Relaxed structures from a DFT study of atomic H adsorbed on Al/Ni-terminated NiAl(110) precovered with 6.4 CN per nm²

They can include metastable forms and reference structures, such as a clean host or a free molecule. Learned potentials proposed many of the starting structures, and made any amorphous part.

A slab (Al32C6HN6Ni32), relaxed in rev-vdW-DF2 with the first 32 atoms held:
77
Lattice="9.9787 0 0 -3.3262 9.408 0 0 0 22.5" pbc="T T F"
Ni 0 0 6
Al 2.495 0 6
Ni 4.989 0 6
Al 7.484 0 6
Al -0.832 2.352 6
Ni 1.663 2.352 6
Al 4.158 2.352 6
Ni 6.652 2.352 6
Ni -1.663 4.704 6
Al 0.832 4.704 6
Ni 3.326 4.704 6
Al 5.821 4.704 6
Al -2.495 7.056 6
Ni 0 7.056 6
Al 2.495 7.056 6
Ni 4.989 7.056 6
Al 0.832 1.176 8.037
Ni 3.326 1.176 8.037
Al 5.821 1.176 8.037
Ni 8.316 1.176 8.037
Ni 0 3.528 8.037
Al 2.495 3.528 8.037
Ni 4.989 3.528 8.037
Al 7.484 3.528 8.037
Al -0.832 5.88 8.037
Ni 1.663 5.88 8.037
Al 4.158 5.88 8.037
Ni 6.653 5.88 8.037
Ni -1.663 8.232 8.037
Al 0.832 8.232 8.037
Ni 3.326 8.232 8.037
Al 5.821 8.232 8.037
Al 2.52 0.001 10.027
Al 7.483 0.004 10.016
Al 4.155 2.375 10.008
Al 9.135 2.354 9.973
Al 0.84 4.692 10.014
Al 5.774 4.702 10.025
Al -2.5 7.072 9.999
Al 2.491 7.054 10.039
Ni 5.009 0.026 10.137
Ni 6.625 2.343 10.148
Ni 8.292 4.707 10.104
Ni 0.001 7.046 10.143
Ni 0.036 0.023 10.173
Ni 1.649 2.326 10.204
Ni 3.315 4.703 10.176
Ni 4.963 7.051 10.161
Ni 8.339 1.195 11.909
Ni -0.061 3.517 11.899
Ni 6.649 5.872 11.888
Ni -1.642 8.221 11.938
Ni 3.416 1.26 11.968
Ni 1.596 5.872 12.032
Ni 3.364 8.255 12.034
Ni 4.974 3.5 12.113
Al 7.381 3.579 12.091
Al -0.804 5.835 12.13
Al 0.951 8.161 12.114
Al 5.761 8.27 12.125
Al 5.841 1.216 12.218
Al 2.498 3.495 12.172
Al 4.059 5.976 12.209
Al 0.854 1.17 12.269
H 4.316 2.22 12.962
C 8.619 2.732 13.38
C 6.992 7.316 13.374
C -0.235 9.109 13.376
N -0.399 1.987 13.547
N -2.038 6.545 13.508
N 2.097 0.385 13.564
C 5.007 4.609 13.592
C 1.679 4.909 13.6
C 3.174 9.125 13.65
N 1.968 3.902 14.179
N 4.69 5.581 14.208
N 6.205 0.673 14.302

A slab (Al32C6HN6Ni32), relaxed in rev-vdW-DF2 with the first 32 atoms held:
77
Lattice="9.9787 0 0 -3.3262 9.408 0 0 0 22.5" pbc="T T F"
Ni 0 0 6
Al 2.495 0 6
Ni 4.989 0 6
Al 7.484 0 6
Al -0.832 2.352 6
Ni 1.663 2.352 6
Al 4.158 2.352 6
Ni 6.652 2.352 6
Ni -1.663 4.704 6
Al 0.832 4.704 6
Ni 3.326 4.704 6
Al 5.821 4.704 6
Al -2.495 7.056 6
Ni 0 7.056 6
Al 2.495 7.056 6
Ni 4.989 7.056 6
Al 0.832 1.176 8.037
Ni 3.326 1.176 8.037
Al 5.821 1.176 8.037
Ni 8.316 1.176 8.037
Ni 0 3.528 8.037
Al 2.495 3.528 8.037
Ni 4.989 3.528 8.037
Al 7.484 3.528 8.037
Al -0.832 5.88 8.037
Ni 1.663 5.88 8.037
Al 4.158 5.88 8.037
Ni 6.653 5.88 8.037
Ni -1.663 8.232 8.037
Al 0.832 8.232 8.037
Ni 3.326 8.232 8.037
Al 5.821 8.232 8.037
Al 7.488 0.014 10.02
Al 4.157 2.35 9.979
Al -0.83 2.353 9.983
Al 0.829 4.691 10.018
Al 5.788 4.709 10.018
Al -2.495 7.059 10.009
Al 2.493 7.052 10.032
Al -0.798 9.402 10.023
Ni 5.018 0.015 10.135
Ni 3.304 4.685 10.134
Ni 4.976 7.072 10.14
Ni 0.045 0.019 10.173
Ni 1.655 2.327 10.189
Ni 6.66 2.37 10.179
Ni 8.271 4.692 10.174
Ni 0.008 7.035 10.15
Ni 8.357 1.192 11.924
Ni -0.031 3.514 11.922
Ni 6.629 5.883 11.922
Ni -1.626 8.219 11.929
Ni 3.42 1.253 11.963
Ni 4.908 3.445 11.958
Ni 1.608 5.854 12.045
Ni 3.383 8.247 12.038
Al 4.037 5.954 12.11
Al 0.968 8.15 12.108
Al 5.776 8.263 12.128
Al 5.831 1.203 12.192
Al 2.503 3.492 12.185
Al 7.419 3.549 12.228
Al -0.786 5.837 12.153
Al 0.903 1.144 12.252
H 4.192 2.331 12.959
C 8.717 2.67 13.443
C 5.197 4.991 13.391
C 7.042 7.37 13.4
C -0.178 9.117 13.394
N -1.943 6.661 13.526
N 2.155 0.387 13.584
N -0.294 1.936 13.563
N 6.177 4.294 13.586
C 1.809 4.951 13.642
C 3.184 9.137 13.641
N 6.198 0.699 14.266
N 2.134 3.976 14.253

A slab (Al32C6HN6Ni32), relaxed in rev-vdW-DF2 with the first 32 atoms held:
77
Lattice="9.9787 0 0 -3.3262 9.408 0 0 0 22.5" pbc="T T F"
Ni 0 0 6
Al 2.495 0 6
Ni 4.989 0 6
Al 7.484 0 6
Al -0.832 2.352 6
Ni 1.663 2.352 6
Al 4.158 2.352 6
Ni 6.652 2.352 6
Ni -1.663 4.704 6
Al 0.832 4.704 6
Ni 3.326 4.704 6
Al 5.821 4.704 6
Al -2.495 7.056 6
Ni 0 7.056 6
Al 2.495 7.056 6
Ni 4.989 7.056 6
Al 0.832 1.176 8.037
Ni 3.326 1.176 8.037
Al 5.821 1.176 8.037
Ni 8.316 1.176 8.037
Ni 0 3.528 8.037
Al 2.495 3.528 8.037
Ni 4.989 3.528 8.037
Al 7.484 3.528 8.037
Al -0.832 5.88 8.037
Ni 1.663 5.88 8.037
Al 4.158 5.88 8.037
Ni 6.653 5.88 8.037
Ni -1.663 8.232 8.037
Al 0.832 8.232 8.037
Ni 3.326 8.232 8.037
Al 5.821 8.232 8.037
Al 2.52 0.001 10.026
Al 7.481 0 10.016
Al 4.158 2.374 10.007
Al 9.14 2.352 9.97
Al 0.845 4.698 10.015
Al 5.778 4.701 10.023
Al 2.492 7.053 10.041
Al 7.479 7.067 9.995
Ni 5.006 0.024 10.147
Ni 6.632 2.342 10.144
Ni 8.298 4.703 10.103
Ni 0.035 0.019 10.161
Ni 1.653 2.335 10.19
Ni 3.319 4.696 10.18
Ni 4.967 7.048 10.16
Ni 0.003 7.05 10.154
Ni 8.352 1.186 11.904
Ni -0.046 3.509 11.894
Ni 6.656 5.865 11.889
Ni -1.645 8.21 11.934
Ni 3.426 1.254 11.966
Ni 1.603 5.878 12.038
Ni 3.369 8.249 12.037
Ni 4.989 3.499 12.108
Al 7.397 3.572 12.09
Al -0.796 5.821 12.13
Al 0.947 8.168 12.132
Al 5.772 8.262 12.126
Al 0.864 1.163 12.239
Al 5.858 1.222 12.212
Al 2.51 3.479 12.181
Al 4.065 5.971 12.208
H 4.278 2.257 12.958
C 2.219 0.294 13.444
C 8.637 2.72 13.377
C 7.016 7.316 13.371
N -0.381 1.975 13.543
N -2.023 6.532 13.509
N -0.099 9.023 13.525
C 5.033 4.612 13.584
C 1.695 4.912 13.603
C 3.175 9.129 13.646
N 1.982 3.903 14.179
N 4.711 5.581 14.202
N 6.204 0.687 14.282

A slab (Al32C6HN6Ni32), relaxed in rev-vdW-DF2 with the first 32 atoms held:
77
Lattice="9.9787 0 0 -3.3262 9.408 0 0 0 22.5" pbc="T T F"
Ni 0 0 6
Al 2.495 0 6
Ni 4.989 0 6
Al 7.484 0 6
Al -0.832 2.352 6
Ni 1.663 2.352 6
Al 4.158 2.352 6
Ni 6.652 2.352 6
Ni -1.663 4.704 6
Al 0.832 4.704 6
Ni 3.326 4.704 6
Al 5.821 4.704 6
Al -2.495 7.056 6
Ni 0 7.056 6
Al 2.495 7.056 6
Ni 4.989 7.056 6
Al 0.832 1.176 8.037
Ni 3.326 1.176 8.037
Al 5.821 1.176 8.037
Ni 8.316 1.176 8.037
Ni 0 3.528 8.037
Al 2.495 3.528 8.037
Ni 4.989 3.528 8.037
Al 7.484 3.528 8.037
Al -0.832 5.88 8.037
Ni 1.663 5.88 8.037
Al 4.158 5.88 8.037
Ni 6.653 5.88 8.037
Ni -1.663 8.232 8.037
Al 0.832 8.232 8.037
Ni 3.326 8.232 8.037
Al 5.821 8.232 8.037
Al 4.149 2.331 9.999
Al -0.841 2.38 10.01
Al 0.844 4.72 10.026
Al 2.504 7.034 9.975
Al -2.496 7.067 10.02
Al -0.83 9.397 9.992
Al 4.158 9.393 10.02
Ni 5.001 0.001 10.133
Ni 6.651 2.344 10.14
Al 5.824 4.708 10.06
Ni 4.985 7.029 10.147
Ni 0.006 7.056 10.114
Ni 0 0.027 10.155
Ni 1.655 2.361 10.16
Ni -1.672 4.728 10.174
Ni 3.347 4.678 10.187
Ni 8.29 1.206 11.912
Ni 0.022 3.56 11.926
Ni 3.297 8.09 11.933
Ni 3.278 1.158 11.951
Ni 4.948 3.419 11.983
Ni 1.762 5.961 11.986
Ni -1.683 8.273 12.024
Ni 6.745 5.934 12.054
Al 0.902 8.203 12.084
Al 5.879 8.185 12.125
Al 0.861 1.162 12.16
Al 5.748 1.19 12.205
Al 2.57 3.474 12.216
Al 7.384 3.609 12.196
Al 4.194 5.805 12.242
Al -0.86 5.951 12.171
H 2.36 7.159 12.966
C 7.027 0.189 13.353
C 8.696 2.68 13.385
C 0.477 5.092 13.401
C -0.694 8.977 13.402
N -0.291 1.972 13.52
N 4.681 8.886 13.487
N 1.481 4.41 13.569
C 5.316 2.935 13.742
C 5.836 5.979 13.663
N 0.409 9.285 13.82
N 4.81 5.974 14.271
N 5.555 2.595 14.845

A slab (Al32C6HN6Ni32), relaxed in rev-vdW-DF2 with the first 32 atoms held:
77
Lattice="9.9787 0 0 -3.3262 9.408 0 0 0 22.5" pbc="T T F"
Ni 0 0 6
Al 2.495 0 6
Ni 4.989 0 6
Al 7.484 0 6
Al -0.832 2.352 6
Ni 1.663 2.352 6
Al 4.158 2.352 6
Ni 6.652 2.352 6
Ni -1.663 4.704 6
Al 0.832 4.704 6
Ni 3.326 4.704 6
Al 5.821 4.704 6
Al -2.495 7.056 6
Ni 0 7.056 6
Al 2.495 7.056 6
Ni 4.989 7.056 6
Al 0.832 1.176 8.037
Ni 3.326 1.176 8.037
Al 5.821 1.176 8.037
Ni 8.316 1.176 8.037
Ni 0 3.528 8.037
Al 2.495 3.528 8.037
Ni 4.989 3.528 8.037
Al 7.484 3.528 8.037
Al -0.832 5.88 8.037
Ni 1.663 5.88 8.037
Al 4.158 5.88 8.037
Ni 6.653 5.88 8.037
Ni -1.663 8.232 8.037
Al 0.832 8.232 8.037
Ni 3.326 8.232 8.037
Al 5.821 8.232 8.037
Al 7.455 0.016 10.007
Al 4.15 2.346 10.031
Al -0.826 2.351 9.996
Al 0.861 4.718 10.025
Al 5.832 4.734 10.034
Al -2.487 7.034 10.012
Al 2.472 7.041 10.009
Al -0.851 9.405 10.017
Ni 1.687 2.372 10.131
Ni 6.664 2.366 10.135
Ni -0.004 7.071 10.135
Ni 4.979 7.085 10.055
Ni 6.625 9.394 10.147
Ni 3.345 4.678 10.159
Ni 8.296 4.687 10.182
Ni 1.622 9.398 10.17
Ni 8.276 1.22 11.923
Ni 0.075 3.522 11.897
Ni 3.296 8.178 11.878
Ni 3.303 1.135 12.016
Ni 5.006 3.535 11.959
Ni -1.726 8.233 11.988
Al 0.91 1.112 12.118
Al -0.667 5.774 12.102
Ni 1.779 5.857 12.06
Al 4.206 5.856 12.103
Ni 6.653 5.956 12.065
Al 5.82 8.206 12.134
Al 5.701 1.24 12.169
Al 0.75 8.306 12.236
Al 2.497 3.587 12.326
Al 7.401 3.598 12.264
H 5.54 6.291 13.2
C 6.948 0.248 13.341
C -0.294 2.079 13.353
C -1.841 7.095 13.407
N 8.721 2.827 13.465
N 4.573 8.891 13.468
C 1.531 6.798 13.61
C 2.928 1.899 13.652
C 5.613 3.37 13.723
N -1.692 5.977 13.857
N 1.165 7.764 14.213
N 2.566 2.83 14.306
N 6.037 3.286 14.82
